Relaxed structures from a DFT study of Gd in place of Al at the 180° domain wall on (21-30) in wurtzite AlN

They can include metastable forms and reference structures, such as a clean host or a free molecule. Learned potentials proposed many of the starting structures, and made any amorphous part.

The defect with the wall at one place (Al107GdN108), relaxed in r2SCAN+rVV10:
216
Lattice="9.9454 0 0 0 8.2116 0 -0.0002 2.931 27.5021" pbc="T T T"
N 2.648 0.241 0.375
N 7.62 0.241 0.374
Al 4.562 0.253 0.381
Al 9.534 0.253 0.379
N 0.161 1.982 0.71
Al 2.075 1.97 0.715
N 5.133 1.983 0.713
Al 7.047 1.97 0.715
N 2.645 5.529 1.393
Al 4.563 5.53 1.402
N 7.615 5.528 1.393
Al 9.535 5.53 1.398
N 0.174 7.277 1.703
Al 2.059 7.272 1.697
N 5.147 7.278 1.707
Al 7.032 7.272 1.697
N 2.657 2.59 2.383
Al 4.546 2.588 2.379
N 7.629 2.59 2.383
Al 9.519 2.588 2.374
N 0.172 4.34 2.712
Al 2.062 4.346 2.711
N 5.144 4.34 2.72
Al 7.033 4.345 2.712
N 2.652 7.866 3.392
Al 4.548 7.868 3.398
N 7.624 7.866 3.393
Al 9.52 7.868 3.393
N 0.166 1.411 3.724
Al 2.063 1.411 3.731
N 5.139 1.413 3.732
Al 7.035 1.411 3.732
N 2.653 4.932 4.404
Al 4.548 4.931 4.41
N 7.624 4.931 4.406
Al 9.519 4.932 4.397
N 0.165 6.688 4.737
Al 2.064 6.69 4.74
N 5.138 6.689 4.745
Al 7.036 6.69 4.743
N 2.652 1.998 5.421
Al 4.548 1.997 5.422
N 7.624 1.998 5.422
Al 9.521 1.997 5.412
N 0.166 3.755 5.732
Al 2.063 3.757 5.75
N 5.138 3.756 5.756
Al 7.032 3.757 5.753
N 2.651 7.277 6.433
Al 4.547 7.277 6.437
N 7.623 7.276 6.436
Al 9.521 7.275 6.428
N 0.166 0.82 6.757
Al 2.062 0.824 6.771
N 5.136 0.824 6.776
Al 7.034 0.824 6.773
N 2.655 4.345 7.437
Al 4.549 4.344 7.445
N 7.619 4.345 7.444
Al 9.514 4.346 7.408
N 0.164 6.091 7.77
Al 2.063 6.099 7.782
N 5.136 6.102 7.789
Al 7.031 6.102 7.787
Al 9.524 1.406 8.445
N 2.647 1.413 8.466
Al 4.545 1.411 8.468
N 7.625 1.409 8.465
N 0.16 3.177 8.733
Al 2.056 3.176 8.786
N 5.141 3.171 8.798
Al 7.034 3.169 8.796
N 2.65 6.685 9.473
Al 4.547 6.688 9.48
N 7.62 6.682 9.482
Al 9.516 6.667 9.459
N 0.161 8.407 9.77
Al 2.057 8.44 9.812
N 5.138 8.446 9.818
Al 7.032 8.445 9.814
Al 9.522 3.758 10.414
N 2.664 3.783 10.465
Al 4.541 3.774 10.479
N 7.615 3.751 10.501
N 0.151 5.516 10.846
Al 2.058 5.523 10.835
N 5.143 5.523 10.843
Al 7.038 5.516 10.845
Al 9.52 9.02 11.437
N 2.664 9.008 11.507
Al 4.542 9.018 11.513
N 7.612 9.045 11.512
N 0.265 2.508 11.57
Al 2.112 2.569 11.785
N 5.058 2.584 11.839
Al 6.946 2.579 11.83
N 2.657 6.126 12.515
Al 4.539 6.125 12.525
Al 9.523 6.183 12.535
N 7.617 6.098 12.55
N 0.144 7.943 12.872
Al 2.047 7.875 12.876
N 5.146 7.873 12.886
Al 7.038 7.868 12.878
N 2.566 3.174 13.559
Al 4.518 3.173 13.564
N 7.344 3.163 13.557
Gd 9.572 3.161 13.561
Al 6.946 4.948 13.91
Al 2.111 5.002 13.923
N 5.063 4.955 13.906
N 0.263 5.215 13.957
N 2.659 8.404 14.584
Al 4.53 8.426 14.593
Al 9.517 8.399 14.643
N 7.62 8.45 14.584
N 5.021 1.981 14.931
Al 6.935 1.96 14.901
Al 2.139 1.948 14.963
N 0.261 1.807 15.118
N 2.662 5.544 15.622
N 7.606 5.512 15.577
Al 4.557 5.56 15.604
Al 9.529 5.574 15.629
Al 2.051 7.262 15.944
N 5.146 7.282 15.934
Al 7.052 7.258 15.927
N 0.137 7.268 16.004
N 2.237 2.601 16.732
Al 5.192 2.595 16.708
N 7.113 2.564 16.672
Al 0.321 2.568 16.777
Al 2.769 4.335 17.048
N 4.681 4.343 17.032
Al 7.706 4.29 17.013
N 9.63 4.303 17.019
N 2.182 7.882 17.72
Al 5.243 7.872 17.719
N 7.162 7.864 17.705
Al 0.261 7.889 17.752
Al 2.781 9.614 18.048
N 4.659 9.614 18.045
Al 7.732 9.616 18.013
N 9.618 9.625 18.084
Al 0.273 4.932 18.695
N 2.164 4.942 18.709
Al 5.261 4.935 18.701
N 7.149 4.927 18.693
Al 2.763 6.696 19.039
N 4.657 6.686 19.041
Al 7.739 6.686 19.032
N 9.627 6.681 19.054
N 2.173 10.214 19.734
Al 5.254 10.213 19.729
N 7.146 10.21 19.715
Al 0.276 10.215 19.755
Al 2.762 3.762 20.058
N 4.659 3.761 20.052
Al 7.737 3.755 20.052
N 9.633 3.763 20.059
Al 0.276 7.273 20.742
N 2.173 7.279 20.735
Al 5.249 7.276 20.733
N 7.145 7.273 20.727
Al 2.762 9.036 21.077
N 4.66 9.034 21.072
Al 7.733 9.033 21.066
N 9.63 9.03 21.085
Al 0.275 4.347 21.748
N 2.172 4.348 21.747
Al 5.247 4.344 21.744
N 7.144 4.345 21.741
Al 2.762 6.104 22.084
N 4.658 6.102 22.081
Al 7.733 6.102 22.08
N 9.63 6.101 22.088
Al 0.273 9.621 22.771
N 2.172 9.624 22.767
Al 5.247 9.622 22.763
N 7.144 9.623 22.759
Al 2.762 3.172 23.093
N 4.658 3.171 23.093
Al 7.734 3.17 23.089
N 9.63 3.171 23.095
Al 0.274 6.69 23.774
N 2.171 6.689 23.774
Al 5.247 6.689 23.77
N 7.143 6.687 23.77
Al 2.763 8.444 24.109
N 4.658 8.446 24.111
Al 7.734 8.444 24.105
N 9.629 8.445 24.115
Al 0.275 3.756 24.789
N 2.166 3.762 24.783
Al 5.248 3.756 24.787
N 7.138 3.761 24.78
Al 2.764 5.513 25.125
N 4.653 5.51 25.119
Al 7.736 5.512 25.123
N 9.625 5.51 25.12
Al 0.278 9.041 25.807
N 2.163 9.035 25.798
Al 5.251 9.041 25.805
N 7.135 9.035 25.796
Al 2.747 10.783 26.101
N 4.666 10.785 26.108
Al 7.719 10.783 26.099
N 9.638 10.785 26.108
Al 0.262 6.131 26.787
N 2.177 6.119 26.791
Al 5.235 6.131 26.787
N 7.148 6.118 26.789
Al 2.749 7.849 27.122
Al 7.72 7.848 27.121
N 4.662 7.86 27.128
N 9.633 7.859 27.126

The defect with the wall at one place (Al107GdN108), relaxed in r2SCAN+rVV10:
216
Lattice="9.9454 0 0 0 8.2116 0 -0.0002 2.931 27.5021" pbc="T T T"
N 2.647 0.242 0.374
N 7.619 0.242 0.374
Al 4.56 0.253 0.38
Al 9.532 0.253 0.379
N 0.16 1.982 0.71
Al 2.074 1.97 0.714
N 5.132 1.983 0.712
Al 7.046 1.97 0.715
N 2.644 5.529 1.392
Al 4.562 5.53 1.401
N 7.615 5.529 1.393
Al 9.534 5.531 1.398
N 0.173 7.278 1.703
Al 2.059 7.273 1.696
N 5.146 7.278 1.706
Al 7.031 7.273 1.697
N 2.657 2.591 2.382
Al 4.546 2.589 2.378
N 7.629 2.591 2.383
Al 9.519 2.589 2.374
N 0.172 4.341 2.712
Al 2.062 4.347 2.711
N 5.144 4.341 2.72
Al 7.033 4.346 2.713
N 2.653 7.867 3.392
Al 4.548 7.869 3.398
N 7.625 7.867 3.393
Al 9.52 7.869 3.394
N 0.167 1.413 3.724
Al 2.063 1.412 3.731
N 5.139 1.414 3.732
Al 7.035 1.412 3.732
N 2.654 4.933 4.404
Al 4.548 4.932 4.41
N 7.625 4.933 4.406
Al 9.52 4.933 4.397
N 0.166 6.689 4.737
Al 2.065 6.691 4.741
N 5.139 6.691 4.745
Al 7.037 6.692 4.743
N 2.654 1.999 5.42
Al 4.55 1.999 5.422
N 7.625 2 5.422
Al 9.523 1.998 5.412
N 0.168 3.756 5.732
Al 2.064 3.759 5.75
N 5.139 3.757 5.756
Al 7.034 3.758 5.754
N 2.653 7.279 6.433
Al 4.549 7.278 6.437
N 7.625 7.278 6.437
Al 9.523 7.277 6.428
N 0.168 0.822 6.758
Al 2.064 0.825 6.771
N 5.138 0.826 6.776
Al 7.036 0.826 6.773
N 2.658 4.346 7.437
Al 4.551 4.345 7.446
N 7.621 4.347 7.444
Al 9.517 4.348 7.409
N 0.167 6.093 7.771
Al 2.065 6.101 7.782
N 5.138 6.103 7.789
Al 7.033 6.104 7.788
Al 9.527 1.409 8.445
N 2.65 1.415 8.466
Al 4.549 1.413 8.468
N 7.628 1.412 8.465
N 0.164 3.18 8.734
Al 2.059 3.178 8.787
N 5.144 3.173 8.799
Al 7.038 3.172 8.799
N 2.654 6.687 9.474
Al 4.551 6.689 9.481
N 7.624 6.685 9.483
Al 9.519 6.67 9.46
N 0.165 8.41 9.77
Al 2.061 8.441 9.81
N 5.143 8.447 9.817
Al 7.037 8.447 9.815
Al 9.526 3.762 10.415
N 2.668 3.785 10.466
Al 4.546 3.776 10.479
N 7.619 3.754 10.504
N 0.155 5.52 10.849
Al 2.061 5.525 10.836
N 5.148 5.525 10.845
Al 7.043 5.52 10.848
Al 9.524 9.022 11.437
N 2.669 9.009 11.504
Al 4.547 9.018 11.511
N 7.618 9.049 11.512
N 0.271 2.511 11.571
Al 2.12 2.569 11.787
N 5.063 2.583 11.838
Al 6.952 2.582 11.837
N 2.66 6.128 12.518
Al 4.544 6.125 12.529
Al 9.529 6.184 12.541
N 7.622 6.106 12.553
Al 2.055 7.88 12.876
N 5.152 7.875 12.883
Al 7.045 7.878 12.882
N 0.152 7.95 12.876
N 2.567 3.164 13.563
Al 4.532 3.17 13.562
N 7.351 3.165 13.562
Gd 9.583 3.152 13.562
Al 2.115 4.998 13.917
N 5.061 4.956 13.91
Al 6.95 4.951 13.904
N 0.26 5.21 13.961
N 2.665 8.409 14.583
Al 4.542 8.42 14.588
Al 9.53 8.395 14.648
N 7.628 8.458 14.588
N 5.069 1.977 14.942
Al 2.12 1.948 14.994
Al 6.952 1.978 14.95
N 0.28 1.81 15.17
N 2.671 5.522 15.642
Al 4.54 5.528 15.637
N 7.624 5.503 15.592
Al 9.516 5.551 15.656
Al 2.056 7.262 15.936
N 5.141 7.267 15.925
Al 7.053 7.261 15.918
N 0.138 7.256 15.999
N 2.674 2.612 16.643
Al 4.563 2.614 16.628
N 7.615 2.578 16.604
Al 9.544 2.567 16.69
Al 2.071 4.329 16.949
N 5.15 4.341 16.945
Al 7.058 4.32 16.938
N 0.15 4.323 16.952
Al 0.261 7.89 17.744
N 2.177 7.877 17.712
Al 5.235 7.87 17.706
N 7.147 7.852 17.701
Al 2.759 9.598 18.062
N 4.676 9.602 18.051
Al 7.698 9.584 18.061
N 9.602 9.595 18.119
Al 0.255 4.939 18.737
N 2.171 4.941 18.725
Al 5.24 4.938 18.727
N 7.161 4.932 18.718
Al 2.761 6.685 19.03
N 4.648 6.685 19.034
Al 7.738 6.679 19.031
N 9.622 6.684 19.053
Al 0.274 10.211 19.749
N 2.165 10.216 19.728
Al 5.245 10.211 19.721
N 7.128 10.213 19.728
Al 2.758 3.762 20.048
N 4.649 3.755 20.05
Al 7.732 3.755 20.05
N 9.622 3.754 20.064
Al 0.273 7.278 20.742
N 2.169 7.279 20.729
Al 5.244 7.278 20.729
N 7.14 7.276 20.725
Al 2.757 9.034 21.075
N 4.652 9.034 21.071
Al 7.729 9.033 21.074
N 9.626 9.032 21.09
N 2.168 4.344 21.744
Al 5.244 4.342 21.743
N 7.139 4.343 21.742
Al 0.272 4.344 21.752
Al 2.757 6.103 22.078
N 4.654 6.101 22.076
Al 7.728 6.101 22.078
N 9.626 6.1 22.085
Al 0.27 9.621 22.773
N 2.168 9.624 22.764
Al 5.242 9.621 22.761
N 7.139 9.623 22.762
Al 2.758 3.171 23.091
N 4.654 3.17 23.092
Al 7.73 3.171 23.091
N 9.626 3.17 23.097
Al 0.271 6.689 23.772
N 2.168 6.688 23.77
Al 5.243 6.689 23.767
N 7.14 6.687 23.769
Al 2.759 8.444 24.107
N 4.654 8.444 24.11
Al 7.731 8.443 24.106
N 9.626 8.444 24.116
Al 0.272 3.756 24.79
N 2.163 3.761 24.782
Al 5.245 3.755 24.786
N 7.135 3.761 24.781
Al 2.76 5.513 25.123
N 4.65 5.51 25.117
Al 7.733 5.513 25.123
N 9.622 5.51 25.12
Al 0.275 9.04 25.807
N 2.161 9.035 25.797
Al 5.248 9.04 25.804
N 7.132 9.035 25.796
Al 2.745 10.783 26.1
N 4.664 10.785 26.107
Al 7.716 10.783 26.1
N 9.636 10.784 26.108
Al 0.26 6.131 26.786
N 2.175 6.119 26.789
Al 5.232 6.131 26.785
N 7.146 6.118 26.789
Al 2.747 7.849 27.122
Al 7.718 7.848 27.121
N 4.66 7.86 27.127
N 9.631 7.859 27.127
